Relaxed point defects in TlInP2 (I-42d)

Each is one defect in a periodic cell, named by the atoms that it adds and removes. Nearby atoms may have rearranged, and its site needn't be the most stable one. Unless it was free, the lattice is the bulk crystal's, which may come from another functional.

One interstitial P atom (In12P25Tl12, charge -2, atomic moments summing to 0.5 μB), loosely relaxed in r2SCAN+rVV10:
49
Lattice="2.9744 -8.9232 -5.9491 2.9744 8.9232 -5.9491 8.9232 -2.9744 5.9491" pbc="T T T"
Tl 5.957 -0.037 -11.857
Tl 5.949 -2.905 -8.851
P 7.489 -1.411 -7.391
P 4.499 1.498 -7.413
P 4.493 -4.469 -7.349
In 5.933 -0.025 -5.948
In 11.673 0.133 -5.874
Tl 8.74 2.92 -5.933
In 5.988 -5.859 -5.83
Tl 8.835 -2.996 -5.79
Tl 3.219 3.172 -5.831
P 4.39 -1.446 -4.545
P 4.486 -7.39 -4.441
P 13.315 -4.416 -4.361
P 10.385 -1.436 -4.373
P 7.267 1.492 -4.379
P 7.396 -4.483 -4.274
P 4.677 4.678 -4.338
Tl 9.252 -6.372 -3.428
Tl 3.251 0.557 -3.192
In 5.751 -2.978 -3.126
Tl 2.903 -5.875 -3.024
In 5.959 -8.816 -2.904
In 11.845 -2.879 -2.877
Tl 8.969 0.141 -2.878
In 6.047 3.11 -2.842
P 10.297 -4.472 -1.671
P 7.224 -1.496 -1.744
P 1.609 -1.277 -1.578
P 10.653 1.736 -1.636
P 7.407 -7.306 -1.499
P 4.37 -4.363 -1.49
P 4.649 1.7 -1.264
P 7.517 4.509 -1.344
P 10.23 -10.335 -1.227
In 8.57 -3.166 -0.421
Tl 11.768 -5.838 -0.084
In 2.963 -2.789 -0.073
In 9.121 2.986 -0.061
Tl 6.055 -0.033 0.06
P 9.78 -0.794 0.314
P 8.385 0.759 1.058
P 10.309 -7.343 1.437
P 7.311 -4.43 1.382
P 4.409 -1.394 1.527
P 9.707 -2.159 1.987
In 9.021 -5.648 2.847
Tl 5.965 -2.884 3.004
In 8.944 -0.152 3.389

One interstitial Tl atom (In12P24Tl13, charge +3), relaxed in r2SCAN+rVV10:
49
Lattice="2.9744 -8.9232 -5.9491 2.9744 8.9232 -5.9491 8.9232 -2.9744 5.9491" pbc="T T T"
Tl 5.962 -2.992 -8.973
Tl 5.916 2.972 -8.922
P 4.421 -4.434 -7.473
P 7.391 -1.419 -7.508
P 4.471 1.424 -7.444
In 5.751 -5.927 -5.965
Tl 8.925 -2.729 -5.959
In 5.947 -0.007 -5.977
Tl 3.009 2.939 -5.977
Tl 8.915 -5.939 -5.883
Tl 2.963 -2.981 -5.911
Tl 8.904 2.987 -5.941
Tl 2.99 8.911 -5.933
P 4.524 -1.485 -4.475
P 7.414 1.437 -4.504
P 4.484 4.466 -4.512
P 4.465 -7.441 -4.441
P 7.346 -4.423 -4.448
P 13.367 -4.446 -4.446
P 10.501 -1.46 -4.415
Tl 2.861 -0.099 -3.091
In 5.957 2.959 -3.147
In 5.934 -8.899 -2.995
In 11.926 -2.979 -2.978
Tl 8.952 0.042 -2.99
In 5.872 -2.909 -2.886
Tl 8.912 -5.92 -2.693
P 4.452 -4.446 -1.494
P 7.511 -1.558 -1.532
P 1.484 -1.533 -1.469
P 4.42 1.526 -1.516
P 10.481 1.49 -1.521
P 7.472 4.407 -1.518
P 10.403 -10.368 -1.433
P 7.384 -7.528 -1.441
P 10.468 -4.358 -1.428
In 8.929 -8.901 0.024
In 2.973 -3.005 -0.037
In 8.925 -2.976 0.029
Tl 5.951 -0.221 -0.01
In 9.12 2.95 -0.025
P 10.37 -7.431 1.496
P 7.49 -4.487 1.484
P 4.355 -1.534 1.519
P 10.349 -1.444 1.473
P 7.515 1.475 1.503
Tl 6.069 -2.876 2.881
In 8.949 -5.944 2.973
In 8.959 -0.067 3.066

One interstitial Tl atom (In12P24Tl13, charge +1), relaxed in r2SCAN+rVV10:
49
Lattice="2.9744 -8.9232 -5.9491 2.9744 8.9232 -5.9491 8.9232 -2.9744 5.9491" pbc="T T T"
Tl 6.127 -2.705 -8.619
P 4.707 1.222 -7.656
P 4.426 -4.531 -7.437
P 7.66 -1.258 -7.26
Tl 3.189 2.699 -6.304
In 5.963 -5.962 -6.007
In 5.922 5.933 -5.976
In 11.85 -0.003 -5.919
Tl 2.988 8.852 -5.91
Tl 8.952 -2.977 -5.826
In 5.992 0.003 -5.841
P 4.528 -7.443 -4.519
P 7.366 -4.489 -4.466
P 13.301 -4.534 -4.506
P 4.498 -1.512 -4.472
P 4.425 4.481 -4.511
P 10.457 -1.467 -4.387
P 7.388 1.541 -4.418
Tl 3.048 -5.898 -3.074
Tl 8.857 5.933 -3.052
In 6.018 -8.842 -3.019
Tl 8.939 -5.941 -2.993
In 5.929 -2.998 -2.982
In 11.889 -3.045 -3.028
Tl 2.931 -0.037 -3.01
In 5.828 2.978 -3.035
In 11.863 2.968 -2.99
Tl 8.844 -0.023 -2.95
P 7.252 4.503 -1.598
P 7.47 -7.451 -1.484
P 4.451 -4.43 -1.487
P 10.403 -4.411 -1.498
P 1.461 -1.558 -1.512
P 7.383 -1.561 -1.483
P 4.424 1.5 -1.544
P 10.375 1.505 -1.529
P 10.265 -10.517 -1.371
In 8.711 3.062 -0.214
Tl 5.944 -5.959 -0.018
Tl 11.873 -5.948 -0.017
In 8.896 -2.99 -0.02
Tl 5.894 0 -0.03
P 4.373 -1.486 1.447
P 10.344 -7.44 1.477
P 7.455 -4.467 1.475
P 10.348 -1.508 1.451
P 7.448 1.445 1.464
Tl 10.521 1.454 1.467
In 8.729 -0.201 3.113

One interstitial Tl atom (In12P24Tl13, charge +2, atomic moments summing to 0.6 μB), relaxed in r2SCAN+rVV10:
49
Lattice="2.9744 -8.9232 -5.9491 2.9744 8.9232 -5.9491 8.9232 -2.9744 5.9491" pbc="T T T"
Tl 6.137 -2.713 -8.599
P 4.689 1.225 -7.658
P 4.425 -4.519 -7.45
P 7.663 -1.259 -7.259
Tl 3.191 2.709 -6.31
In 5.95 -5.975 -6.008
In 11.846 -0.004 -5.921
Tl 3.002 8.835 -5.926
Tl 8.947 -2.996 -5.812
In 5.988 0.004 -5.838
P 4.509 -7.449 -4.516
P 13.308 -4.568 -4.504
P 7.347 -4.495 -4.465
P 4.489 -1.511 -4.477
P 4.418 4.479 -4.512
P 10.456 -1.475 -4.393
P 7.399 1.545 -4.43
Tl 3.045 -5.886 -3.07
In 6.013 -8.843 -3.033
Tl 8.926 -5.939 -2.989
In 11.871 -3.065 -3.028
In 5.916 -2.998 -2.981
Tl 2.957 -0.016 -3
Tl 8.844 -0.029 -2.955
In 5.834 2.964 -3.034
In 11.874 2.971 -2.995
P 7.26 4.507 -1.605
P 7.463 -7.465 -1.489
P 4.447 -4.431 -1.479
P 10.385 -4.407 -1.491
P 1.471 -1.553 -1.53
P 7.383 -1.56 -1.492
P 4.441 1.505 -1.523
P 10.38 1.506 -1.516
P 10.267 -10.524 -1.365
In 8.703 3.06 -0.221
Tl 5.959 -5.952 -0.027
Tl 11.852 -5.935 -0.014
In 2.947 -2.975 -0.039
In 8.892 -2.967 -0.02
Tl 5.909 -0.018 -0.027
P 4.376 -1.489 1.45
P 10.341 -7.444 1.474
P 7.469 -4.465 1.473
P 10.351 -1.469 1.464
P 7.464 1.452 1.471
Tl 10.539 1.456 1.474
Tl 5.896 -2.991 2.884
In 8.716 -0.192 3.126

One interstitial In atom (In13P24Tl12, charge +3), relaxed in r2SCAN+rVV10:
49
Lattice="2.9744 -8.9232 -5.9491 2.9744 8.9232 -5.9491 8.9232 -2.9744 5.9491" pbc="T T T"
In 8.928 -0.011 -8.92
Tl 5.952 -2.98 -8.627
P 4.526 1.398 -7.461
P 4.396 -4.559 -7.38
P 7.479 -1.393 -7.361
Tl 8.929 2.927 -5.961
In 5.933 -5.936 -5.907
Tl 8.908 -2.984 -5.892
In 5.942 -0.013 -5.891
In 2.965 5.914 -5.871
P 13.334 -4.475 -4.476
P 10.491 -1.507 -4.463
P 4.504 4.444 -4.451
P 4.524 -7.416 -4.403
P 7.381 -4.462 -4.443
P 4.496 -1.526 -4.448
P 7.383 1.502 -4.444
Tl 8.835 -0.125 -3.061
Tl 8.869 -5.958 -2.96
Tl 2.974 -5.914 -2.974
In 5.961 -2.98 -2.962
Tl 3.065 0.061 -3.035
In 11.853 -2.959 -2.898
In 5.971 2.899 -2.882
P 10.358 -10.345 -1.548
P 7.422 -7.505 -1.484
P 4.508 -4.465 -1.507
P 10.396 -4.455 -1.493
P 1.474 -1.569 -1.475
P 7.419 -1.542 -1.453
P 10.38 1.531 -1.469
P 7.382 4.48 -1.518
P 4.43 1.526 -1.429
Tl 11.893 -11.672 -0.014
In 8.909 -8.931 -0.024
Tl 11.861 -5.944 0.02
In 3.156 -3.001 -0.006
In 8.909 -3.021 -0.032
Tl 11.873 -0.258 0.01
Tl 5.946 -0.009 0.019
In 8.717 2.989 -0.011
P 7.443 -4.47 1.447
P 10.367 -7.486 1.461
P 10.282 -1.557 1.538
P 4.432 -1.475 1.514
P 7.423 1.482 1.515
In 8.906 -5.972 2.822
Tl 5.955 -2.997 2.938
In 8.893 0.024 2.957

One interstitial In atom (In13P24Tl12, charge +1), loosely relaxed in r2SCAN+rVV10:
49
Lattice="2.9744 -8.9232 -5.9491 2.9744 8.9232 -5.9491 8.9232 -2.9744 5.9491" pbc="T T T"
Tl 6.279 -2.654 -8.582
P 4.861 1.085 -7.745
P 4.431 -4.521 -7.583
P 7.764 -1.16 -7.174
Tl 3.309 2.618 -6.399
In 5.948 -5.934 -6.072
In 5.879 5.957 -5.972
In 11.825 0.008 -5.881
Tl 2.957 8.797 -5.866
In 6.04 0.019 -5.775
Tl 8.967 -2.918 -5.734
P 4.536 -7.431 -4.563
P 13.296 -4.704 -4.515
P 7.35 -4.485 -4.465
P 4.492 -1.508 -4.475
P 4.315 4.487 -4.53
P 7.422 1.585 -4.362
P 10.501 -1.453 -4.287
Tl 3.074 -5.901 -3.082
In 5.78 3.018 -3.054
Tl 8.831 5.933 -3.052
In 6.038 -8.784 -3.022
Tl 8.984 -5.909 -2.992
In 11.951 -3.123 -3.028
In 5.915 -2.991 -2.958
Tl 2.942 0.029 -3.021
In 11.865 2.965 -2.934
Tl 8.882 0.024 -2.85
P 7.148 4.587 -1.615
P 7.503 -7.414 -1.479
P 4.433 -4.422 -1.457
P 10.408 -4.37 -1.459
P 7.383 -1.553 -1.459
P 1.469 -1.511 -1.527
P 4.46 1.508 -1.529
P 10.395 1.541 -1.359
P 10.198 -10.567 -1.298
In 8.633 3.128 -0.29
Tl 11.887 -5.966 -0.057
Tl 5.967 -5.931 -0.007
In 8.92 -2.919 0.034
Tl 5.94 0.024 0.019
P 4.362 -1.466 1.45
In 10.56 1.45 1.449
P 10.348 -7.427 1.495
P 7.482 -4.448 1.513
P 10.352 -1.344 1.483
P 7.563 1.467 1.488
In 8.677 -0.256 3.203

One interstitial In atom (In13P24Tl12, charge +2, atomic moments summing to 0.6 μB), relaxed in r2SCAN+rVV10:
49
Lattice="2.9744 -8.9232 -5.9491 2.9744 8.9232 -5.9491 8.9232 -2.9744 5.9491" pbc="T T T"
In 8.926 -0.016 -8.919
Tl 5.952 -2.984 -8.656
P 4.513 1.392 -7.464
P 4.405 -4.561 -7.381
P 7.477 -1.404 -7.368
In 11.88 -0.01 -5.965
Tl 8.917 2.928 -5.952
In 5.956 -5.946 -5.919
Tl 8.924 -2.977 -5.898
In 5.945 -0.007 -5.906
In 2.961 5.918 -5.867
P 13.31 -4.456 -4.452
P 4.503 -1.507 -4.456
P 10.484 -1.501 -4.452
P 4.533 -7.411 -4.409
P 7.388 -4.46 -4.447
P 7.383 1.489 -4.442
P 4.517 4.421 -4.442
Tl 8.876 -5.957 -2.953
Tl 2.965 -5.927 -2.969
In 5.946 -2.985 -2.974
Tl 8.857 -0.096 -3.026
Tl 3.031 0.04 -3.003
In 11.844 -2.965 -2.912
In 5.976 2.906 -2.906
P 10.365 -10.338 -1.54
P 7.417 -7.505 -1.479
P 4.496 -4.464 -1.505
P 10.388 -4.444 -1.478
P 7.406 -1.555 -1.468
P 1.491 -1.549 -1.488
P 10.365 1.523 -1.496
P 7.39 4.468 -1.51
P 4.453 1.527 -1.443
Tl 11.891 -11.691 -0.004
Tl 11.874 -5.936 0.021
In 3.131 -3.003 0.004
In 8.894 -3.009 -0.025
Tl 11.866 -0.237 -0.011
Tl 5.945 -0.017 0.012
In 8.735 2.982 -0.01
P 10.37 -7.479 1.461
P 7.441 -4.47 1.455
P 4.433 -1.482 1.518
P 10.293 -1.549 1.522
P 7.425 1.478 1.514
In 8.907 -5.968 2.838
Tl 5.955 -2.999 2.956
In 8.905 0.018 2.951

P in place of one Tl atom (In12P25Tl11, charge +2), loosely relaxed in r2SCAN+rVV10:
48
Lattice="2.9744 -8.9232 -5.9491 2.9744 8.9232 -5.9491 8.9232 -2.9744 5.9491" pbc="T T T"
In 8.872 -0.07 -8.966
Tl 5.848 2.974 -8.951
Tl 6.029 -2.942 -8.945
P 4.451 -4.444 -7.475
P 7.41 -1.432 -7.388
P 4.452 1.426 -7.426
In 5.888 -5.974 -6.033
Tl 2.985 2.983 -5.953
Tl 8.901 2.954 -5.974
P 2.982 -8.916 -5.948
Tl 8.852 -3.038 -5.924
In 5.904 -0.004 -5.897
In 11.878 -0.027 -5.912
In 5.952 5.99 -5.887
P 4.295 -7.622 -4.664
P 13.562 -4.249 -4.663
P 10.404 -1.512 -4.484
P 7.384 1.485 -4.461
P 4.521 4.453 -4.462
P 7.299 -4.537 -4.447
P 4.441 -1.492 -4.411
Tl 8.914 -5.958 -2.987
In 5.921 -2.98 -2.972
In 11.938 -2.91 -3.047
Tl 8.906 -0.001 -2.984
In 5.966 2.968 -2.973
Tl 2.97 0.079 -2.943
In 11.833 3.036 -2.935
Tl 8.956 5.858 -2.944
P 10.456 -4.408 -1.585
P 7.419 -7.523 -1.544
P 4.403 -4.417 -1.519
P 7.435 -1.545 -1.509
P 4.499 1.531 -1.458
P 10.417 1.514 -1.493
P 7.423 4.398 -1.446
P 10.614 -10.563 -1.283
P 1.301 -1.306 -1.281
In 8.97 -2.974 -0.075
Tl 11.872 -5.913 -0.019
Tl 6.041 0.029 0.012
In 8.991 2.991 -0.02
P 7.502 -4.452 1.425
P 10.32 -7.37 1.486
P 4.502 -1.476 1.518
P 10.372 -1.498 1.462
P 7.556 1.499 1.541
In 8.988 -0.05 3.004

P in place of one Tl atom (In12P25Tl11, charge +1, atomic moments summing to 0.5 μB), loosely relaxed in r2SCAN+rVV10:
48
Lattice="2.9744 -8.9232 -5.9491 2.9744 8.9232 -5.9491 8.9232 -2.9744 5.9491" pbc="T T T"
In 8.855 -0.082 -9.004
Tl 5.837 2.949 -8.981
Tl 6.003 -2.944 -8.931
P 4.443 -4.466 -7.467
P 7.424 -1.434 -7.395
P 4.445 1.429 -7.416
In 5.863 -6.01 -6.026
In 11.831 0.017 -5.954
Tl 8.862 -3.042 -5.924
In 5.927 0.004 -5.911
Tl 2.98 2.985 -5.922
P 4.272 -7.646 -4.67
P 13.559 -4.259 -4.626
P 7.296 -4.544 -4.465
P 10.413 -1.504 -4.483
P 7.395 1.491 -4.452
P 4.533 4.464 -4.452
P 4.465 -1.489 -4.433
Tl 8.911 -5.956 -2.989
In 5.927 -2.985 -2.981
In 11.938 -2.925 -3.042
Tl 8.917 -0.001 -2.972
In 5.972 2.976 -2.966
Tl 2.97 0.031 -2.935
In 11.885 3.049 -2.907
Tl 8.995 5.93 -2.905
P 7.377 -7.504 -1.572
P 10.445 -4.41 -1.568
P 4.421 -4.455 -1.548
P 7.434 -1.55 -1.5
P 4.492 1.53 -1.467
P 10.431 1.524 -1.483
P 7.442 4.418 -1.459
P 10.558 -10.441 -1.27
P 1.397 -1.376 -1.269
Tl 5.936 -5.956 -0.029
Tl 11.872 -5.929 -0.013
In 3.019 -2.979 0.021
In 8.958 -2.983 -0.046
Tl 6.023 0.03 0.01
In 9.006 3.02 -0.017
P 10.3 -7.377 1.484
P 7.502 -4.452 1.467
P 4.501 -1.492 1.508
P 10.364 -1.501 1.492
P 7.553 1.525 1.513
In 8.941 -0.03 3
P 8.907 -2.986 5.908

P in place of one In atom (In11P25Tl12, charge +2), relaxed in r2SCAN+rVV10:
48
Lattice="2.9744 -8.9232 -5.9491 2.9744 8.9232 -5.9491 8.9232 -2.9744 5.9491" pbc="T T T"
Tl 5.883 -2.945 -8.886
In 8.876 0.043 -8.861
P 4.463 -4.541 -7.432
P 7.278 -1.285 -7.225
P 4.653 1.291 -7.245
In 5.963 -5.955 -5.952
Tl 3.003 -2.971 -5.987
P 5.961 0.001 -5.95
Tl 8.97 -3.004 -5.858
Tl 2.945 2.983 -5.877
P 7.247 1.318 -4.66
P 4.671 -1.288 -4.65
P 4.517 -7.449 -4.472
P 13.359 -4.46 -4.504
P 7.39 -4.483 -4.445
P 10.548 -1.494 -4.412
P 4.496 4.515 -4.449
Tl 3.049 -5.968 -2.953
Tl 8.942 -5.97 -2.971
In 6 -2.904 -3.042
Tl 8.898 -0.077 -2.986
Tl 2.976 0.077 -3.003
In 5.892 2.921 -3.038
Tl 8.907 5.952 -2.961
In 11.973 -3.042 -2.916
P 1.513 -1.532 -1.556
P 10.41 -10.372 -1.496
P 7.465 -7.5 -1.469
P 10.399 -4.423 -1.471
P 4.464 -4.329 -1.535
P 4.467 1.519 -1.48
P 10.402 1.507 -1.535
P 7.401 4.38 -1.539
P 7.39 -1.522 -1.449
Tl 5.934 -5.934 -0.109
Tl 0.036 0.003 -0.052
In 8.982 -8.913 0.016
In 8.862 -3.021 -0.007
In 2.963 -2.941 -0.014
In 8.911 2.959 -0.028
Tl 5.891 -0.009 0.076
P 10.418 -7.437 1.529
P 7.414 -4.504 1.493
P 10.309 -1.515 1.464
P 7.48 1.485 1.481
P 4.341 -1.494 1.561
In 8.918 -5.955 2.95
In 8.905 -0.005 2.963

P in place of one In atom (In11P25Tl12, charge +1, atomic moments summing to 0.5 μB), loosely relaxed in r2SCAN+rVV10:
48
Lattice="2.9744 -8.9232 -5.9491 2.9744 8.9232 -5.9491 8.9232 -2.9744 5.9491" pbc="T T T"
In 8.881 0.016 -8.854
Tl 5.982 2.957 -8.889
Tl 5.934 -2.925 -8.841
P 4.471 -4.534 -7.42
P 7.356 -1.319 -7.194
P 4.607 1.361 -7.214
Tl 9.022 -3.03 -5.95
Tl 3.015 -2.948 -5.981
P 5.944 -0.012 -5.99
In 5.964 -5.949 -5.925
In 5.925 5.958 -5.946
P 7.22 1.3 -4.669
P 4.67 -1.288 -4.629
P 7.418 -4.464 -4.454
P 13.361 -4.464 -4.463
P 4.513 -7.447 -4.445
P 10.554 -1.508 -4.415
P 4.47 4.503 -4.439
In 5.88 2.9 -3.059
Tl 8.936 -5.957 -2.966
In 5.999 -2.913 -3.044
Tl 8.88 -0.089 -3.031
Tl 2.972 0.065 -3.002
Tl 8.916 5.94 -2.968
In 11.989 -2.997 -2.893
P 10.343 1.543 -1.569
P 7.447 4.316 -1.572
P 10.409 -10.378 -1.483
P 7.466 -7.504 -1.468
P 10.409 -4.406 -1.475
P 4.457 -4.336 -1.533
P 1.503 -1.54 -1.538
P 7.399 -1.521 -1.459
P 4.458 1.524 -1.47
Tl 5.907 -5.959 -0.108
In 8.976 -8.913 0.027
In 8.876 -3.006 -0.004
Tl 0.03 -0.008 -0.028
Tl 11.828 0.047 -0.011
In 8.918 2.956 -0.002
Tl 5.899 -0.009 0.062
P 10.417 -7.414 1.518
P 7.418 -4.502 1.466
P 10.32 -1.497 1.466
P 7.48 1.482 1.497
P 4.353 -1.497 1.551
In 8.905 -5.945 2.947
In 8.911 -0.01 2.977

Tl in place of one P atom (In12P23Tl13, charge -2), loosely relaxed in r2SCAN+rVV10:
48
Lattice="2.9744 -8.9232 -5.9491 2.9744 8.9232 -5.9491 8.9232 -2.9744 5.9491" pbc="T T T"
Tl 5.891 -2.869 -9.059
Tl 6.105 2.726 -8.992
In 9.068 -0.292 -8.677
P 4.364 -4.364 -7.584
P 4.394 1.439 -7.391
P 7.377 -1.561 -7.334
In 6.014 -5.66 -6.23
In 5.913 0.013 -5.949
Tl 3.008 -8.695 -5.841
Tl 9.009 -2.946 -5.85
P 13.25 -4.394 -4.553
Tl 5.13 -7.491 -4.506
P 7.41 -4.417 -4.479
P 4.486 -1.477 -4.453
P 7.42 1.497 -4.515
P 4.488 4.489 -4.487
P 10.513 -1.418 -4.416
In 5.977 2.985 -3.056
Tl 8.832 -6.014 -2.983
In 5.909 -2.995 -2.971
Tl 8.893 0.009 -2.961
In 11.874 -3.002 -2.937
Tl 2.9 -0.043 -2.948
P 4.46 1.583 -1.6
P 10.323 -10.356 -1.517
P 4.401 -4.388 -1.48
P 10.324 -4.424 -1.509
P 1.392 -1.53 -1.47
P 7.367 -1.503 -1.486
P 10.393 1.543 -1.483
P 7.415 4.422 -1.506
P 7.444 -7.518 -1.391
Tl 5.932 -5.872 -0.052
Tl 11.83 -5.92 0.023
In 2.948 -2.922 -0.035
In 8.881 -2.945 -0.022
Tl 5.82 0.021 0.013
Tl 11.853 -0.011 0.029
In 8.875 2.971 -0.012
In 9.003 -8.856 0.051
P 7.56 -4.534 1.466
P 4.474 -1.62 1.537
P 10.302 -1.488 1.512
P 7.418 1.478 1.452
P 10.465 -7.483 1.556
In 8.994 -6.022 2.963
Tl 6.049 -3.085 2.956
In 8.831 -0.009 2.969

Tl in place of one P atom (In12P23Tl13, charge -1, atomic moments summing to 0.5 μB), loosely relaxed in r2SCAN+rVV10:
48
Lattice="2.9744 -8.9232 -5.9491 2.9744 8.9232 -5.9491 8.9232 -2.9744 5.9491" pbc="T T T"
Tl 5.885 -2.876 -9.064
Tl 5.993 2.681 -8.839
In 9.085 -0.221 -8.611
P 4.401 -4.414 -7.566
P 7.371 -1.538 -7.359
P 4.326 1.381 -7.325
In 6.153 -5.682 -6.305
Tl 3.017 -8.652 -5.877
Tl 9.003 -2.939 -5.871
In 5.914 -0.007 -5.921
P 13.282 -4.38 -4.565
Tl 5.074 -7.356 -4.474
P 7.42 -4.423 -4.48
P 7.433 1.481 -4.521
P 4.488 4.49 -4.488
P 4.484 -1.503 -4.447
P 10.507 -1.437 -4.414
In 5.996 2.984 -3.086
Tl 8.873 -6.012 -3.006
In 5.897 -3.019 -2.975
Tl 2.892 -0.059 -2.969
Tl 8.889 -0.015 -2.958
In 11.94 2.914 -2.984
In 11.862 -3.037 -2.949
P 4.511 1.532 -1.649
P 10.309 -10.339 -1.535
P 10.346 -4.466 -1.49
P 4.392 -4.412 -1.475
P 1.379 -1.519 -1.476
P 7.377 -1.547 -1.493
P 10.381 1.537 -1.495
P 7.404 4.431 -1.522
P 7.485 -7.477 -1.372
In 2.917 -2.923 -0.05
Tl 11.864 -5.964 0.026
Tl 5.94 -5.868 -0.032
In 8.896 -2.973 -0.022
Tl 5.879 0.019 -0.01
Tl 11.824 0.02 0.05
In 8.894 3.001 -0.034
In 9.008 -8.874 0.072
P 7.453 1.489 1.432
P 7.522 -4.497 1.489
P 4.396 -1.524 1.492
P 10.302 -1.499 1.505
P 10.473 -7.499 1.587
Tl 5.977 -3.018 2.943
In 8.841 -0.013 2.957

In in place of one P atom (In13P23Tl12, charge -2), loosely relaxed in r2SCAN+rVV10:
48
Lattice="2.9744 -8.9232 -5.9491 2.9744 8.9232 -5.9491 8.9232 -2.9744 5.9491" pbc="T T T"
Tl 5.908 -2.873 -9.01
Tl 6.02 2.87 -8.93
In 9.042 -0.173 -8.767
P 4.426 -4.413 -7.548
P 7.427 -1.519 -7.36
P 4.408 1.443 -7.381
In 6.035 -5.768 -6.15
In 5.936 0.001 -5.955
Tl 2.963 -8.81 -5.912
Tl 8.999 -2.948 -5.876
In 4.83 -7.451 -4.482
P 7.43 -4.42 -4.475
P 13.249 -4.438 -4.532
P 4.501 -1.484 -4.459
P 7.42 1.498 -4.512
P 4.483 4.489 -4.478
P 10.504 -1.437 -4.42
In 5.978 2.99 -3.055
Tl 8.863 -5.988 -2.975
In 5.934 -2.992 -2.978
Tl 2.932 -0.034 -2.954
Tl 8.902 0.01 -2.97
In 11.907 2.931 -2.994
In 11.891 -2.993 -2.941
P 4.496 1.563 -1.595
P 10.334 -10.362 -1.53
P 4.428 -4.361 -1.454
P 10.367 -4.426 -1.495
P 1.413 -1.549 -1.507
P 7.398 -1.517 -1.49
P 10.389 1.534 -1.478
P 7.42 4.411 -1.503
P 7.476 -7.514 -1.405
Tl 5.948 -5.902 -0.063
In 9 -8.885 0.045
Tl 11.872 -5.949 0.013
In 8.906 -2.956 -0.018
In 2.939 -2.925 -0.021
Tl 5.851 -0.002 0.005
Tl 11.86 -0.009 0.035
In 8.865 2.949 -0.008
P 10.408 -7.438 1.541
P 7.525 -4.504 1.456
P 4.459 -1.591 1.522
P 10.319 -1.491 1.513
P 7.424 1.467 1.465
Tl 6.007 -3.057 2.948
In 8.862 -0.001 2.98

In in place of one P atom (In13P23Tl12, charge -1, atomic moments summing to 0.6 μB), loosely relaxed in r2SCAN+rVV10:
48
Lattice="2.9744 -8.9232 -5.9491 2.9744 8.9232 -5.9491 8.9232 -2.9744 5.9491" pbc="T T T"
Tl 5.896 -2.898 -9.02
Tl 5.959 2.828 -8.763
In 9.053 -0.126 -8.684
P 4.459 -4.457 -7.529
P 7.401 -1.503 -7.383
P 4.347 1.397 -7.332
In 6.124 -5.795 -6.163
Tl 2.985 -3.004 -5.941
Tl 9.003 -2.933 -5.904
In 5.926 -0.012 -5.93
In 4.767 -7.377 -4.483
P 7.448 -4.406 -4.481
P 13.26 -4.441 -4.539
P 7.428 1.485 -4.52
P 4.484 4.488 -4.488
P 4.497 -1.503 -4.447
P 10.502 -1.444 -4.427
In 5.986 2.988 -3.082
Tl 8.899 -5.973 -3.008
In 5.93 -3.007 -2.983
In 11.875 -3.02 -2.956
Tl 2.931 -0.037 -2.966
Tl 8.893 -0.013 -2.972
In 11.907 2.918 -3.003
P 4.526 1.54 -1.624
P 10.329 -10.354 -1.542
P 10.385 -4.459 -1.479
P 1.402 -1.544 -1.522
P 7.405 -1.549 -1.492
P 10.379 1.529 -1.5
P 7.406 4.42 -1.527
P 7.504 -7.464 -1.398
P 4.432 -4.367 -1.438
Tl 11.878 -11.782 0.018
In 9.003 -8.897 0.049
Tl 5.958 -5.889 -0.028
In 8.92 -2.975 -0.019
In 2.91 -2.915 -0.03
Tl 5.903 0.012 -0.022
Tl 11.825 0.021 0.049
In 8.877 2.971 -0.038
P 7.509 -4.475 1.479
P 4.396 -1.497 1.483
P 10.319 -1.498 1.509
P 7.455 1.476 1.45
P 10.449 -7.478 1.555
Tl 5.95 -3.002 2.939
In 8.873 -0.003 2.974
